Relaxed point defects in MgTi2O5 (Cmcm)

Each is one defect in a periodic cell, named by the atoms that it adds and removes. Nearby atoms may have rearranged, and its site needn't be the most stable one. Unless it was free, the lattice is the bulk crystal's, which may come from another functional.

Mn in place of one Mg atom (Mg9MnO50Ti20, charge +1, atomic moments summing to 3.9 μB), loosely relaxed in r2SCAN:
80
Lattice="0 -9.7247 0 0 0 10.0147 -9.3217 -4.8624 0" pbc="T T T"
Ti -7.424 -11.007 0.624
O -7.458 -6.684 0.623
Ti -1.888 -6.144 0.622
O -1.859 -1.822 0.621
O -9.32 -11.532 0.699
O -5.6 -11.54 0.659
Ti -3.72 -11.026 0.679
O -3.718 -6.679 0.66
Ti -5.592 -6.163 0.679
Ti -9.316 -6.147 0.682
O -7.443 -9.275 1.134
O -3.726 -9.275 1.128
O 0.001 -9.244 1.133
O -5.593 -4.413 1.128
O -1.88 -4.413 1.134
O -7.498 -11.952 2.503
Mg -7.455 -7.824 2.503
Mg -3.73 -7.845 2.503
Mn -0.001 -7.64 2.49
O -1.821 -7.089 2.505
O -9.32 -6.964 2.498
O -5.597 -6.984 2.502
Mg -5.587 -2.982 2.503
Mg -1.862 -2.963 2.502
O -3.72 -2.121 2.501
O 0.001 -9.222 3.848
O -7.449 -9.273 3.872
O -3.732 -9.273 3.877
O -5.589 -4.41 3.876
O -1.875 -4.411 3.872
O -9.32 -11.521 4.342
O -5.6 -11.539 4.344
Ti -3.721 -11.024 4.326
O -3.718 -6.677 4.344
Ti -5.591 -6.16 4.326
Ti -9.317 -6.131 4.308
Ti -7.429 -11.006 4.387
O -7.46 -6.676 4.376
Ti -1.884 -6.143 4.389
O -1.857 -1.814 4.376
O -7.456 -12.764 5.637
O -5.591 -7.903 5.625
O -1.863 -7.901 5.64
O -3.729 -3.041 5.624
O 0 -3.035 5.626
Ti -7.461 -8.405 5.67
Ti -3.73 -8.442 5.68
Ti -0.001 -8.422 5.687
Ti -5.595 -3.582 5.68
Ti -1.865 -3.544 5.67
O -7.458 -10.179 6.14
O -3.734 -10.188 6.139
O -9.32 -5.309 6.119
O -5.581 -5.326 6.14
O -1.855 -5.317 6.142
O -9.319 -12.466 7.506
O -5.59 -12.482 7.51
Mg -7.452 -11.637 7.51
Mg -3.735 -11.633 7.509
O -7.456 -7.616 7.51
O -3.73 -7.619 7.511
Mg -9.32 -6.764 7.499
Mg -5.585 -6.772 7.51
Mg -1.867 -6.775 7.511
O -1.864 -2.753 7.51
O -7.472 -10.184 8.883
O -3.734 -10.19 8.88
O -9.32 -5.32 8.877
O -5.584 -5.327 8.88
O -1.842 -5.321 8.884
Ti -7.46 -8.409 9.346
Ti -3.729 -8.445 9.339
Ti -0.003 -8.444 9.328
Ti -5.599 -3.582 9.338
Ti -1.867 -3.543 9.345
O -7.463 -12.765 9.383
O -9.32 -7.902 9.391
O -5.589 -7.909 9.393
O -1.858 -7.904 9.381
O -3.732 -3.046 9.394

Mn in place of one Mg atom (Mg9MnO50Ti20, charge -1, atomic moments summing to 3.9 μB), relaxed in r2SCAN:
80
Lattice="0 -9.7247 0 0 0 10.0147 -9.3217 -4.8624 0" pbc="T T T"
O -9.319 -11.522 0.591
O -5.584 -11.542 0.626
O -7.451 -6.681 0.622
O -3.732 -6.677 0.62
O -1.863 -1.82 0.628
Ti -7.451 -11.015 0.66
Ti -3.728 -11.021 0.664
Ti -9.316 -6.191 0.654
Ti -5.583 -6.156 0.665
Ti -1.859 -6.152 0.66
O -9.318 -14.151 1.105
O -7.458 -9.262 1.13
O -3.728 -9.266 1.134
O -5.592 -4.403 1.135
O -1.863 -4.4 1.131
O -7.421 -11.807 2.5
Mn 0.001 -7.867 2.505
Mg -7.45 -7.819 2.501
Mg -3.739 -7.815 2.501
O -9.316 -6.982 2.504
O -5.594 -6.976 2.501
O -1.897 -6.944 2.5
Mg -5.578 -2.951 2.502
Mg -1.862 -2.956 2.501
O -3.72 -2.116 2.503
O -9.318 -14.154 3.901
O -7.451 -9.262 3.872
O -3.726 -9.267 3.868
O -5.592 -4.404 3.868
O -1.861 -4.399 3.872
Ti -7.451 -11.015 4.344
Ti -3.727 -11.022 4.337
Ti -9.315 -6.195 4.348
Ti -5.581 -6.156 4.339
Ti -1.858 -6.151 4.345
O -9.32 -11.523 4.406
O -5.586 -11.542 4.379
O -7.45 -6.683 4.383
O -3.732 -6.679 4.38
O -1.863 -1.82 4.38
O -7.462 -12.775 5.64
O -9.32 -7.911 5.643
O -5.587 -7.908 5.639
O -1.862 -7.913 5.637
O -3.734 -3.044 5.64
Ti -7.457 -8.426 5.678
Ti -3.733 -8.429 5.674
Ti -0.003 -8.44 5.693
Ti -5.596 -3.562 5.675
Ti -1.873 -3.562 5.678
O -7.448 -10.178 6.147
O -3.729 -10.18 6.143
O -5.59 -5.317 6.142
O -1.877 -5.315 6.147
O -9.321 -5.325 6.157
O -5.597 -12.465 7.508
Mg -7.456 -11.629 7.508
Mg -3.732 -11.632 7.509
O -7.451 -7.598 7.509
O -3.726 -7.604 7.509
O -0.003 -7.599 7.509
Mg -5.589 -6.768 7.51
Mg -1.87 -6.766 7.509
O -1.868 -2.735 7.508
Mg 0.001 -1.921 7.511
O -7.44 -10.178 8.868
O -3.726 -10.18 8.874
O -5.591 -5.316 8.876
O -1.878 -5.315 8.87
O 0 -0.461 8.866
Ti -7.457 -8.429 9.34
Ti -3.734 -8.427 9.343
Ti -0.003 -8.434 9.326
Ti -5.594 -3.562 9.343
Ti -1.871 -3.564 9.34
O -7.461 -12.773 9.377
O -5.589 -7.907 9.381
O -1.863 -7.912 9.382
O -3.733 -3.042 9.374
O 0 -3.049 9.373

Mn in place of one Mg atom (Mg9MnO50Ti20, charge +5), loosely relaxed in r2SCAN:
80
Lattice="0 -9.7247 0 0 0 10.0147 -9.3217 -4.8624 0" pbc="T T T"
Ti -7.452 -10.955 0.503
Ti -1.865 -6.088 0.501
O -7.451 -6.678 0.611
O -0.002 -6.705 0.565
Ti -9.317 -6.317 0.592
O -1.871 -1.817 0.607
Ti -3.768 -11.03 0.709
Ti -5.545 -6.172 0.713
O -5.676 -11.526 0.789
O -3.644 -6.665 0.791
O -7.538 -9.261 1.103
O -3.678 -9.278 1.127
O -5.652 -4.42 1.126
O -1.789 -4.399 1.105
O -0.003 -9.141 1.297
O -7.829 -12.113 2.515
Mn -0.002 -8.019 2.509
Mg -3.778 -7.88 2.504
Mg -7.458 -7.838 2.501
O -1.508 -7.268 2.507
O -5.618 -7.009 2.501
Mg -5.525 -3.025 2.5
Mg -1.86 -2.977 2.501
O -3.698 -2.143 2.499
O -0.001 -2.004 2.498
O -0.003 -9.144 3.72
O -7.537 -9.263 3.891
O -3.681 -9.283 3.875
O -5.642 -4.421 3.871
O -1.792 -4.4 3.894
O -5.675 -11.528 4.213
O -3.647 -6.667 4.218
Ti -3.769 -11.035 4.293
Ti -5.547 -6.17 4.292
O -7.451 -6.681 4.388
Ti -9.318 -6.317 4.418
O -1.87 -1.82 4.392
Ti -7.452 -10.955 4.489
O -0.006 -6.697 4.452
Ti -1.867 -6.087 4.503
O -5.566 -7.895 5.585
O -3.759 -3.035 5.581
O -0.001 -2.977 5.614
O -7.459 -12.764 5.656
Ti -3.732 -8.49 5.679
Ti -7.403 -8.355 5.674
O -1.868 -7.904 5.667
Ti -5.596 -3.631 5.678
Ti -1.928 -3.491 5.673
Ti -0.006 -8.299 5.759
O -0.001 -0.379 6.021
O -3.808 -10.22 6.117
O -5.517 -5.358 6.12
O -7.383 -10.149 6.168
O -1.939 -5.285 6.176
O -5.583 -12.539 7.504
O -9.319 -12.375 7.506
Mg -7.359 -11.612 7.508
Mg -3.778 -11.622 7.508
O -3.747 -7.673 7.509
O -7.455 -7.583 7.509
Mg -5.549 -6.758 7.511
Mg -1.967 -6.754 7.511
O -1.87 -2.716 7.509
Mg 0 -1.801 7.509
O -7.381 -10.145 8.847
O -1.934 -5.283 8.847
O -3.811 -10.218 8.898
O -5.506 -5.353 8.902
O -9.32 -5.239 9
Ti -3.73 -8.49 9.334
Ti -7.4 -8.348 9.342
Ti -0.003 -8.3 9.252
Ti -5.597 -3.623 9.337
Ti -1.927 -3.486 9.341
O -7.46 -12.761 9.353
O -5.563 -7.893 9.435
O -1.864 -7.901 9.351
O -3.761 -3.032 9.434
O -0.002 -2.973 9.401

Mn in place of one Mg atom (Mg9MnO50Ti20, atomic moments summing to 4.8 μB), loosely relaxed in r2SCAN:
80
Lattice="0 -9.7247 0 0 0 10.0147 -9.3217 -4.8624 0" pbc="T T T"
O -9.319 -11.519 0.585
O -5.586 -11.539 0.619
O -7.451 -6.683 0.623
O -3.73 -6.677 0.62
O -1.867 -1.821 0.623
Ti -7.45 -11.015 0.664
Ti -3.724 -11.017 0.667
Ti -9.316 -6.185 0.658
Ti -5.587 -6.155 0.667
Ti -1.86 -6.153 0.661
O -9.319 -14.147 1.105
O -7.457 -9.262 1.127
O -3.729 -9.264 1.132
O -5.592 -4.402 1.131
O -1.864 -4.4 1.126
Mn -9.32 -12.735 2.507
O -7.425 -11.799 2.497
Mg -7.451 -7.818 2.501
Mg -3.737 -7.816 2.502
O -9.32 -6.979 2.506
O -5.592 -6.972 2.502
O -1.892 -6.937 2.498
Mg -5.581 -2.955 2.502
Mg -1.865 -2.957 2.5
O -3.726 -2.11 2.502
O -9.32 -14.153 3.902
O -7.45 -9.261 3.875
O -3.726 -9.266 3.871
O -5.597 -4.403 3.871
O -1.871 -4.399 3.875
Ti -7.452 -11.01 4.345
Ti -3.726 -11.018 4.334
Ti -9.317 -6.194 4.344
Ti -5.586 -6.155 4.335
Ti -1.861 -6.149 4.344
O -9.32 -11.522 4.401
O -5.591 -11.54 4.383
O -7.448 -6.685 4.386
O -3.727 -6.677 4.382
O -1.869 -1.822 4.385
O -7.459 -12.774 5.637
O -5.588 -7.909 5.637
O -1.862 -7.911 5.637
O -3.732 -3.046 5.635
O 0.001 -3.049 5.635
Ti -7.453 -8.425 5.679
Ti -3.727 -8.43 5.677
Ti -0.002 -8.445 5.695
Ti -5.599 -3.566 5.677
Ti -1.873 -3.563 5.679
O -7.448 -10.179 6.143
O -3.729 -10.181 6.139
O -5.587 -5.318 6.14
O -1.869 -5.316 6.143
O -9.32 -5.327 6.157
O -5.593 -12.471 7.508
Mg -7.454 -11.629 7.509
Mg -3.731 -11.628 7.509
O -7.453 -7.608 7.507
O -3.727 -7.609 7.509
O 0.001 -7.603 7.511
Mg -5.589 -6.766 7.51
Mg -1.867 -6.767 7.508
O -1.868 -2.745 7.506
Mg 0.001 -1.917 7.513
O -7.438 -10.179 8.872
O -3.725 -10.18 8.878
O -9.32 -5.324 8.87
O -5.591 -5.317 8.879
O -1.879 -5.316 8.872
Ti -7.455 -8.431 9.34
Ti -3.73 -8.428 9.341
Ti -0.003 -8.435 9.325
Ti -5.597 -3.565 9.341
Ti -1.872 -3.567 9.34
O -7.456 -12.771 9.383
O -5.591 -7.907 9.382
O -1.864 -7.91 9.383
O 0.001 -3.051 9.377
O -3.729 -3.043 9.382

Mn in place of one Mg atom (Mg9MnO50Ti20, charge +4, atomic moments summing to 1 μB), loosely relaxed in r2SCAN:
80
Lattice="0 -9.7247 0 0 0 10.0147 -9.3217 -4.8624 0" pbc="T T T"
Ti -7.453 -10.97 0.549
Ti -1.867 -6.101 0.544
O -7.453 -6.672 0.622
Ti -9.318 -6.277 0.632
O -1.871 -1.816 0.621
Ti -3.762 -11.029 0.705
O -0.003 -6.7 0.656
Ti -5.555 -6.164 0.703
O -5.658 -11.529 0.753
O -3.665 -6.666 0.756
O -7.498 -9.263 1.115
O -3.712 -9.278 1.125
O -5.618 -4.416 1.127
O -1.831 -4.399 1.119
O -0.004 -9.134 1.263
O -7.718 -12.126 2.501
Mg -3.749 -7.871 2.5
Mn -0.006 -7.938 2.5
Mg -7.451 -7.833 2.499
O -1.61 -7.263 2.5
O -5.608 -6.999 2.499
Mg -5.581 -3.009 2.501
Mg -1.874 -2.97 2.501
O -3.718 -2.135 2.502
O -0.002 -2.053 2.5
O -0.004 -9.134 3.739
O -7.5 -9.262 3.882
O -3.713 -9.277 3.874
O -5.617 -4.417 3.876
O -1.832 -4.399 3.885
O -5.659 -11.528 4.25
O -3.665 -6.666 4.245
Ti -3.762 -11.026 4.297
O -0.003 -6.7 4.343
Ti -5.556 -6.166 4.296
O -7.456 -6.673 4.378
Ti -9.32 -6.273 4.366
O -1.871 -1.813 4.38
Ti -7.453 -10.968 4.452
Ti -1.867 -6.103 4.459
O -7.465 -12.754 5.643
O -5.578 -7.896 5.602
O -1.865 -7.892 5.648
O -3.75 -3.033 5.602
O -0.001 -2.969 5.587
Ti -3.733 -8.474 5.678
Ti -7.424 -8.37 5.666
Ti -0.006 -8.334 5.715
Ti -5.601 -3.608 5.679
Ti -1.906 -3.5 5.668
O -0.004 -0.393 6.033
O -3.78 -10.206 6.125
O -5.541 -5.342 6.121
O -7.44 -10.161 6.151
O -1.883 -5.295 6.153
O -5.595 -12.515 7.508
Mg -7.404 -11.615 7.509
Mg -3.764 -11.623 7.509
O -3.734 -7.651 7.507
O -7.469 -7.594 7.506
O -0.001 -7.561 7.508
Mg -5.564 -6.763 7.505
Mg -1.924 -6.755 7.509
O -1.858 -2.729 7.509
Mg -0.001 -1.808 7.507
O -7.438 -10.16 8.866
O -3.78 -10.205 8.893
O -5.54 -5.344 8.89
O -1.886 -5.295 8.864
O -0.002 -0.393 8.983
Ti -3.73 -8.473 9.336
Ti -7.424 -8.366 9.344
Ti -0.005 -8.334 9.299
Ti -5.6 -3.613 9.337
Ti -1.909 -3.499 9.346
O -7.463 -12.756 9.372
O -5.577 -7.895 9.412
O -1.863 -7.891 9.368
O -3.752 -3.034 9.413
O -0.002 -2.97 9.43

Mn in place of one Mg atom (Mg19MnO100Ti40, charge +3, atomic moments summing to 2 μB), relaxed in r2SCAN:
160
Lattice="-5.593 4.8624 10.0147 -7.4574 0 -10.0147 -3.7287 -9.7247 10.0147" pbc="T T T"
O -7.46 0.553 -6.258
O -9.319 -1.807 -5.651
Ti -7.457 -1.367 -5.669
O -7.458 -2.993 -4.43
O -9.319 1.826 -4.373
Ti -9.34 -3.573 -4.341
Ti -7.454 1.356 -4.291
O -7.455 -0.419 -3.958
O -9.31 -5.314 -3.876
O -3.733 -0.471 -3.867
O -9.31 -2.751 -2.505
O -5.606 -2.756 -2.513
Mg -7.452 -1.878 -2.526
O -11.196 2.109 -2.495
O -9.352 -5.328 -1.133
O -11.195 -0.454 -1.134
O -7.45 -0.451 -1.147
O -3.726 -0.473 -1.141
Ti -5.606 -3.577 -0.676
Ti -9.324 -3.531 -0.672
Ti -11.169 1.288 -0.672
O -11.187 -3.042 -0.633
O -7.464 -3.043 -0.624
Ti -7.443 1.284 -0.643
O -9.312 1.816 -0.624
O -5.576 1.826 -0.608
Ti -9.303 -6.134 0.59
O -9.326 -1.833 0.61
O -5.599 -1.826 0.62
O -1.861 -1.808 0.642
O -11.189 3.056 0.646
O -11.188 -6.732 0.744
O -7.5 -6.678 0.736
Ti -11.19 -1.294 0.677
Ti -7.457 -1.308 0.67
Ti -3.744 -1.317 0.673
Ti -13.051 3.497 0.66
Ti -9.308 3.552 0.68
O -9.327 -4.419 1.134
O -5.583 -4.407 1.133
O -3.739 0.437 1.125
O -11.187 0.46 1.132
O -7.46 0.454 1.128
O -11.188 -9.171 1.25
Mn -11.188 -7.9 2.505
Mg -7.428 -7.871 2.505
O -9.511 -7.211 2.503
Mg -13.05 -2.965 2.502
Mg -9.327 -2.965 2.504
Mg -5.604 -2.961 2.501
Mg -1.882 -2.961 2.5
O -11.188 -2.107 2.502
O -7.467 -2.108 2.497
O -3.738 -2.119 2.502
Mg -3.758 1.849 2.504
Mg -11.169 1.9 2.505
Mg -7.458 1.893 2.507
O -9.313 2.74 2.505
O -5.608 2.733 2.51
O -13.051 2.776 2.503
O -13.05 -4.421 3.871
O -9.332 -4.421 3.872
O -5.583 -4.406 3.869
O -3.735 0.44 3.885
O -11.191 0.459 3.876
O -7.458 0.458 3.879
O -11.187 -6.735 4.264
O -7.497 -6.676 4.269
Ti -5.589 -6.157 4.312
Ti -11.189 -1.293 4.33
Ti -7.458 -1.292 4.334
Ti -3.747 -1.315 4.332
Ti -9.307 3.549 4.335
Ti -13.068 -6.136 4.418
Ti -9.302 -6.136 4.417
O -13.053 -1.834 4.389
O -9.326 -1.833 4.391
O -5.601 -1.826 4.38
O -11.19 3.054 4.363
O -7.448 3.051 4.389
O -9.323 -7.9 5.629
O -5.607 -7.906 5.617
O -7.466 -3.05 5.637
O -3.732 -3.052 5.635
O -11.192 -3.042 5.633
O -9.314 1.81 5.634
O -5.569 1.831 5.611
Ti -7.454 -8.462 5.681
Ti -5.606 -3.577 5.673
Ti -13.053 -3.532 5.672
Ti -9.329 -3.533 5.677
Ti -11.166 1.287 5.683
Ti -7.439 1.29 5.683
Ti -3.734 1.265 5.685
O -13.024 -5.329 6.138
O -9.351 -5.331 6.14
O -5.643 -5.33 6.124
O -11.192 -0.456 6.142
O -7.446 -0.459 6.141
O -3.73 -0.469 6.148
O -11.176 -7.603 7.501
O -7.459 -7.627 7.511
O -3.741 -7.605 7.521
Mg -13.062 -6.777 7.529
Mg -9.3 -6.765 7.54
Mg -5.617 -6.769 7.485
O -13.058 -2.763 7.503
O -9.335 -2.76 7.508
O -5.597 -2.766 7.518
Mg -14.911 -1.907 7.488
Mg -11.198 -1.904 7.516
Mg -7.463 -1.907 7.51
Mg -3.732 -1.912 7.514
O -7.432 2.113 7.516
Mg -9.318 2.938 7.51
Mg -5.584 2.987 7.528
O -13.057 -5.326 8.878
O -9.283 -5.322 8.9
O -5.57 -5.331 8.883
O -11.239 -0.47 8.892
O -7.448 -0.457 8.877
O -5.593 4.444 8.964
Ti -7.461 -8.464 9.342
Ti -3.732 -8.368 9.3
Ti -13.049 -3.593 9.346
Ti -5.598 -3.532 9.344
Ti -7.472 1.287 9.338
O -5.594 -7.901 9.393
Ti -9.328 -3.567 9.352
O -14.921 -3.033 9.384
O -11.208 -3.043 9.404
O -7.463 -3.048 9.39
O -9.323 1.806 9.381
O -5.59 1.868 9.441
O -11.177 -6.673 10.643
Ti -5.613 -6.134 10.605
O -9.325 -1.808 10.633
O -5.594 -1.836 10.629
Ti -9.321 -6.152 10.709
Ti -11.182 -1.294 10.702
Ti -7.462 -1.292 10.687
O -7.418 -6.676 10.755
O -13.052 -4.419 11.141
O -7.448 0.461 11.143
O -9.334 -4.401 11.155
O -5.587 -4.421 11.151
O -5.408 -7.212 12.519
Mg -9.312 -2.955 12.517
O -11.17 -2.129 12.517
O -7.454 -2.107 12.517
O -13.047 -4.423 13.898
O -9.329 -4.407 13.888
O -7.452 0.463 13.888
O -7.416 -6.678 14.288
Ti -9.322 -6.167 14.339
Ti -7.461 -1.291 14.339
O -9.324 -1.808 14.395
O -7.467 -3.045 15.648
Ti -9.328 -3.575 15.662
O -9.285 -5.319 16.155

Mn in place of one Mg atom (Mg19MnO100Ti40, charge +2, atomic moments summing to 2.9 μB), relaxed in r2SCAN:
160
Lattice="-5.593 4.8624 10.0147 -7.4574 0 -10.0147 -3.7287 -9.7247 10.0147" pbc="T T T"
O -7.458 0.546 -6.222
Ti -7.459 -1.294 -5.695
O -9.315 -1.795 -5.647
O -7.457 -2.996 -4.411
O -9.311 1.84 -4.405
Ti -9.322 -3.562 -4.339
Ti -7.458 1.328 -4.326
O -9.303 -5.31 -3.87
O -3.745 -0.454 -3.868
O -7.459 -0.421 -3.925
O -9.315 -2.755 -2.496
O -5.601 -2.747 -2.508
Mg -7.457 -1.889 -2.52
O -11.186 2.118 -2.506
O -9.376 -5.334 -1.107
O -11.196 -0.451 -1.132
O -7.461 -0.454 -1.147
O -3.715 -0.455 -1.141
Ti -5.593 -3.567 -0.676
Ti -9.321 -3.55 -0.664
Ti -11.186 1.297 -0.669
Ti -7.457 1.29 -0.664
O -11.184 -3.043 -0.616
O -7.459 -3.049 -0.625
O -9.323 1.824 -0.629
O -5.589 1.821 -0.627
O -9.324 -1.826 0.621
O -5.598 -1.817 0.618
O -1.857 -1.796 0.638
O -11.194 3.066 0.638
O -7.459 -6.671 0.678
Ti -9.275 -6.149 0.652
Ti -11.185 -1.285 0.676
Ti -7.457 -1.297 0.668
Ti -3.738 -1.303 0.669
Ti -13.052 3.568 0.686
Ti -9.318 3.562 0.67
O -11.185 -6.695 0.855
O -9.287 -4.417 1.149
O -5.578 -4.399 1.135
O -3.76 0.45 1.121
O -11.186 0.468 1.135
O -7.462 0.46 1.125
O -11.186 -9.179 1.213
Mg -7.419 -7.863 2.504
Mn -11.185 -7.795 2.503
O -9.364 -7.196 2.504
Mg -13.052 -2.952 2.504
Mg -9.317 -2.95 2.505
Mg -5.596 -2.952 2.503
Mg -1.875 -2.951 2.503
O -11.185 -2.107 2.504
O -7.457 -2.1 2.501
O -3.732 -2.109 2.503
Mg -11.179 1.912 2.504
Mg -7.466 1.9 2.503
Mg -3.764 1.858 2.504
O -5.609 2.746 2.506
O -13.051 2.784 2.503
O -9.322 2.751 2.503
O -13.086 -4.417 3.861
O -9.29 -4.416 3.861
O -5.576 -4.4 3.874
O -3.76 0.45 3.885
O -11.191 0.467 3.872
O -7.461 0.461 3.876
O -11.185 -6.694 4.151
O -7.458 -6.67 4.33
Ti -5.571 -6.15 4.326
Ti -11.184 -1.284 4.334
Ti -7.457 -1.288 4.337
Ti -3.74 -1.302 4.338
Ti -9.318 3.562 4.338
Ti -13.093 -6.151 4.356
Ti -9.276 -6.149 4.357
O -13.047 -1.827 4.385
O -9.323 -1.826 4.386
O -5.598 -1.819 4.387
O -7.459 3.049 4.387
O -11.196 3.066 4.367
O -9.333 -7.884 5.61
O -5.598 -7.905 5.635
O -7.458 -3.052 5.639
O -11.189 -3.043 5.627
O -3.722 -3.041 5.635
O -9.324 1.821 5.632
O -5.585 1.823 5.626
Ti -7.454 -8.437 5.68
Ti -5.592 -3.567 5.679
Ti -13.05 -3.549 5.671
Ti -9.324 -3.548 5.674
Ti -11.183 1.298 5.678
Ti -7.454 1.292 5.683
Ti -3.737 1.287 5.682
O -12.993 -5.334 6.113
O -9.377 -5.333 6.115
O -5.604 -5.321 6.136
O -11.195 -0.451 6.142
O -7.456 -0.457 6.144
O -3.717 -0.455 6.149
O -11.185 -7.609 7.495
O -7.459 -7.607 7.511
O -3.731 -7.607 7.527
Mg -13.053 -6.766 7.513
Mg -9.32 -6.762 7.518
Mg -5.597 -6.763 7.505
O -13.057 -2.757 7.507
O -9.326 -2.757 7.503
O -5.589 -2.761 7.523
Mg -14.915 -1.9 7.505
Mg -11.19 -1.902 7.513
Mg -7.456 -1.906 7.513
Mg -3.726 -1.905 7.515
O -7.447 2.117 7.514
Mg -9.321 2.952 7.51
Mg -5.59 2.974 7.523
O -13.067 -5.315 8.872
O -9.31 -5.319 8.887
O -5.539 -5.334 8.908
O -11.197 -0.459 8.887
O -7.442 -0.451 8.879
O -5.592 4.441 8.929
Ti -7.464 -8.439 9.342
Ti -3.731 -8.397 9.332
Ti -13.047 -3.574 9.344
Ti -9.324 -3.565 9.345
Ti -7.458 1.298 9.343
O -5.583 -7.885 9.41
Ti -5.592 -3.549 9.351
O -14.927 -3.022 9.411
O -11.195 -3.043 9.392
O -7.457 -3.049 9.387
O -9.316 1.82 9.387
O -5.59 1.866 9.417
O -11.187 -6.676 10.636
O -9.312 -1.81 10.635
O -5.589 -1.829 10.639
O -7.454 -6.672 10.693
Ti -5.636 -6.15 10.665
Ti -9.338 -6.15 10.697
Ti -11.163 -1.286 10.695
Ti -7.451 -1.283 10.685
O -13.026 -4.411 11.137
O -7.444 0.468 11.148
O -9.333 -4.399 11.15
O -5.626 -4.418 11.164
O -5.549 -7.197 12.519
Mg -9.307 -2.952 12.519
O -11.166 -2.115 12.519
O -7.452 -2.096 12.52
O -13.024 -4.411 13.9
O -9.332 -4.4 13.893
O -7.447 0.468 13.89
O -7.453 -6.671 14.344
Ti -9.339 -6.157 14.346
Ti -7.45 -1.284 14.35
O -9.312 -1.809 14.402
Ti -9.324 -3.569 15.686
O -7.459 -3.046 15.656
O -9.31 -5.318 16.159

Mn in place of one Mg atom (Mg9MnO50Ti20, charge +5), relaxed in HSE06:
80
Lattice="0 -9.7247 0 0 0 10.0147 -9.3217 -4.8624 0" pbc="T T T"
O -0.001 -6.646 0.403
Ti -1.865 -6.068 0.45
Ti -7.452 -10.934 0.453
O -7.445 -6.686 0.592
Ti -9.318 -6.371 0.558
O -1.878 -1.827 0.59
Ti -3.781 -11.032 0.718
Ti -5.533 -6.169 0.718
O -5.687 -11.531 0.801
O -3.634 -6.67 0.802
O -7.538 -9.269 1.086
O -3.684 -9.296 1.123
O -5.639 -4.434 1.124
O -1.789 -4.406 1.089
O -0.002 -9.142 1.285
O -7.927 -12.154 2.5
Mn -0.001 -8.115 2.501
Mg -7.472 -7.856 2.502
Mg -3.828 -7.9 2.5
O -1.397 -7.295 2.499
O -5.637 -7.001 2.502
Mg -5.494 -3.037 2.501
Mg -1.851 -2.994 2.504
O -3.684 -2.136 2.503
O -0.002 -2.001 2.502
O 0 -9.142 3.717
O -7.538 -9.268 3.918
O -3.684 -9.295 3.878
O -5.639 -4.433 3.879
O -1.79 -4.407 3.92
O -5.687 -11.531 4.202
O -3.635 -6.671 4.201
Ti -3.781 -11.029 4.286
Ti -5.535 -6.168 4.284
O -7.446 -6.684 4.412
Ti -9.319 -6.37 4.445
O -1.878 -1.824 4.415
Ti -7.451 -10.934 4.55
O 0 -6.648 4.596
Ti -1.865 -6.072 4.553
O -5.555 -7.889 5.57
O -3.77 -3.028 5.571
O 0 -2.981 5.619
O -7.452 -12.768 5.682
Ti -3.724 -8.5 5.685
Ti -7.372 -8.338 5.678
O -1.873 -7.907 5.686
Ti -5.605 -3.636 5.685
Ti -1.956 -3.472 5.68
Ti -0.004 -8.272 5.798
O -0.001 -0.366 5.988
O -3.813 -10.212 6.111
O -5.511 -5.35 6.109
O -7.316 -10.126 6.182
O -2.002 -5.262 6.183
O -5.559 -12.556 7.508
O -9.32 -12.356 7.509
Mg -7.324 -11.608 7.509
Mg -3.783 -11.604 7.51
O -3.767 -7.692 7.508
O -7.449 -7.575 7.509
Mg -5.544 -6.743 7.509
Mg -2 -6.748 7.507
O -1.877 -2.711 7.511
Mg -0.002 -1.778 7.509
O -7.315 -10.126 8.835
O -2.003 -5.264 8.832
O -3.812 -10.212 8.909
O -5.51 -5.35 8.908
O -0.001 -0.367 9.031
Ti -0.003 -8.272 9.22
O -7.451 -12.768 9.334
Ti -3.725 -8.498 9.332
Ti -7.373 -8.339 9.339
O -1.872 -7.906 9.329
Ti -5.605 -3.637 9.332
Ti -1.957 -3.477 9.34
O -5.555 -7.889 9.446
O -3.77 -3.029 9.448
O -0.001 -2.983 9.4
